Relaxed surfaces of AgMgHgTlS4 (I-4)

Miller indices refer to the conventional cell with roughly a = 5.9 Å, c = 11.6 Å. A slab's termination, or an adsorbate's site, needn't be the most stable one. Unless it was free, the lattice is the bulk crystal's, which may come from another functional.

A (001) slab (6 Ag, 6 Hg, 6 Mg, 24 S and 6 Tl atoms), relaxed in r2SCAN with the first 28 atoms held:
48
Lattice="5.8521 0 0 0 11.7042 0 0 0 31.8861" pbc="T T F"
S 4.355 1.51 11.514
S 1.497 4.342 11.514
S 4.355 7.362 11.514
S 1.497 10.194 11.514
Hg 2.926 0 13.029
Tl 0 2.926 13.029
Hg 2.926 5.852 13.029
Tl 0 8.778 13.029
S 1.416 1.429 14.543
S 4.436 4.423 14.543
S 1.416 7.281 14.543
S 4.436 10.276 14.543
Mg 0 0 15.943
Ag 2.926 2.926 15.943
Mg 0 5.852 15.943
Ag 2.926 8.778 15.943
S 4.423 1.416 17.343
S 1.429 4.436 17.343
S 4.423 7.268 17.343
S 1.429 10.288 17.343
Tl 2.926 0 18.857
Hg 0 2.926 18.857
Tl 2.926 5.852 18.857
Hg 0 8.778 18.857
S 1.51 1.497 20.372
S 4.342 4.355 20.372
S 1.51 7.35 20.372
S 4.342 10.207 20.372
Tl 1.05 10.49 6.868
Hg 5.839 2.828 8.447
S 4.139 4.408 8.545
S 1.736 1.278 8.619
S 0.751 8.16 8.697
S 4.983 9.548 8.806
Ag 5.828 0.002 10.09
Mg 2.93 2.918 10.072
Ag 5.667 5.72 10.078
Mg 2.865 8.74 10.109
Mg 2.959 3.032 21.829
Ag 5.79 5.947 21.813
Mg 2.929 8.671 21.763
Ag 5.773 0.092 21.904
S 2.217 5.161 23.159
S 3.72 6.672 23.176
S 1.315 9.868 23.175
S 4.343 1.701 23.329
Hg 2.815 11.655 23.371
Tl 0.758 7.204 24.701

A (100) slab (4 Ag, 4 Hg, 4 Mg, 16 S and 4 Tl atoms), relaxed in r2SCAN with the first 12 atoms held:
32
Lattice="5.8521 0 0 0 11.6574 0 0 0 26.1986" pbc="T T F"
Mg 2.926 0 11.636
Tl 0 2.914 11.636
Ag 2.926 5.829 11.636
Hg 0 8.743 11.636
S 4.355 1.4 13.052
S 1.416 4.429 13.134
S 4.423 7.229 13.147
S 1.51 10.257 13.065
Ag 0 0 14.562
Hg 2.926 2.914 14.562
Mg 0 5.829 14.562
Tl 2.926 8.743 14.562
S 5.248 2.218 7.147
S 0.926 3.643 7.33
Hg 3.145 2.636 8.614
Tl 3.819 7.975 8.702
Ag 5.348 0.529 8.973
Mg 0.412 5.29 9.08
S 1.393 7.229 10.008
S 1.573 1.423 10.236
S 4.354 4.413 10.18
S 4.353 10.303 10.173
S 4.426 4.475 16.026
S 1.353 7.252 15.962
S 4.424 10.242 16.019
S 1.533 1.401 16.191
Mg 2.514 11.118 17.118
Ag 3.431 6.357 17.225
Tl 4.959 2.147 17.496
Hg 5.633 8.464 17.585
S 2 9.471 18.869
S 3.531 8.046 19.051

A (001) slab (3 Ag, 3 Hg, 3 Mg, 12 S and 3 Tl atoms), relaxed in r2SCAN with the first 12 atoms held:
24
Lattice="5.8521 0 0 0 5.8521 0 0 0 30.3717" pbc="T T F"
Tl 2.926 0 11.514
Hg 0 2.926 11.514
S 4.423 1.416 13.029
S 1.429 4.436 13.029
Mg 0 0 14.429
Ag 2.926 2.926 14.429
S 1.416 1.429 15.829
S 4.436 4.423 15.829
Hg 2.926 0 17.343
Tl 0 2.926 17.343
S 4.355 1.51 18.857
S 1.497 4.342 18.857
S 5.106 2.19 7.414
S 0.746 3.662 7.414
Ag 0 0 8.464
Mg 2.926 2.926 8.57
S 1.549 1.457 10.016
S 4.303 4.395 10.016
Ag 0 0 20.249
Mg 2.926 2.926 20.195
S 1.742 1.338 21.712
S 4.11 4.514 21.712
Hg 0 2.926 21.964
Tl 2.926 0 23.869

A (102) slab (5 Ag, 5 Hg, 5 Mg, 20 S and 5 Tl atoms), relaxed in r2SCAN with the first 8 atoms held:
40
Lattice="5.8521 0 0 0 16.5191 0 0 0 22.7981" pbc="T T F"
S 4.355 14.431 11.33
S 4.436 2.113 11.42
Mg 0 4.113 11.404
S 4.423 6.104 11.396
Hg 0 8.243 11.404
Ag 0 12.373 11.404
Tl 0 16.503 11.404
S 4.342 10.324 11.468
S 4.448 6.327 6.968
S 4.238 2.164 7.064
S 4.144 14.447 7.142
S 4.524 10.338 7.283
Ag 5.268 0.032 7.716
Tl 5.445 4.204 7.75
Mg 5.599 8.26 7.739
Hg 5.606 12.749 7.936
Hg 2.955 1.966 9.248
Ag 3.164 6.131 9.153
Mg 2.968 14.509 9.246
S 1.539 8.165 9.324
Tl 2.992 10.268 9.255
S 1.432 16.434 9.285
S 1.474 4.169 9.424
S 1.637 12.429 9.456
S 1.448 4.033 13.389
S 1.628 12.326 13.405
S 1.481 0.105 13.492
Tl 2.913 6.128 13.54
S 1.508 8.277 13.485
Mg 2.952 10.222 13.501
Hg 2.944 14.561 13.502
Ag 3.187 2.119 13.708
Tl 5.504 12.328 14.925
Ag 5.389 8.209 15.016
Mg 5.57 0.051 15.121
Hg 5.381 3.949 15.107
S 4.274 6.121 15.648
S 4.267 10.322 15.56
S 4.434 14.491 15.604
S 4.365 1.888 15.914

A (101) slab (3 Ag, 3 Hg, 3 Mg, 12 S and 3 Tl atoms), relaxed in r2SCAN with the first 10 atoms held:
24
Lattice="5.8521 0 0 -2.926 6.5219 0 0 0 29.3685" pbc="T T F"
S 1.429 5.825 11.708
Ag 2.926 3.896 12.43
S 1.416 1.973 13.14
Hg 0 6.501 13.738
S -1.429 4.47 14.408
Mg 0 2.584 15.045
S 4.436 0.691 15.694
Tl 2.926 5.188 16.353
S 1.429 3.2 16.938
Ag 2.926 1.271 17.66
S 1.146 4.587 7.648
Ag 2.819 6.211 8.062
Hg 2.72 3.336 8.964
S 1.646 0.809 9.183
Mg 0.046 5.328 9.716
S -1.281 3.375 10.506
Tl 0.049 1.218 11.173
S -1.523 5.876 18.331
Hg -0.021 3.983 19.086
S 4.563 1.795 19.554
Mg 2.949 6.359 20.364
S 1.494 4.5 21.028
Tl 2.519 2.247 21.052
S 1.684 0.243 22.041
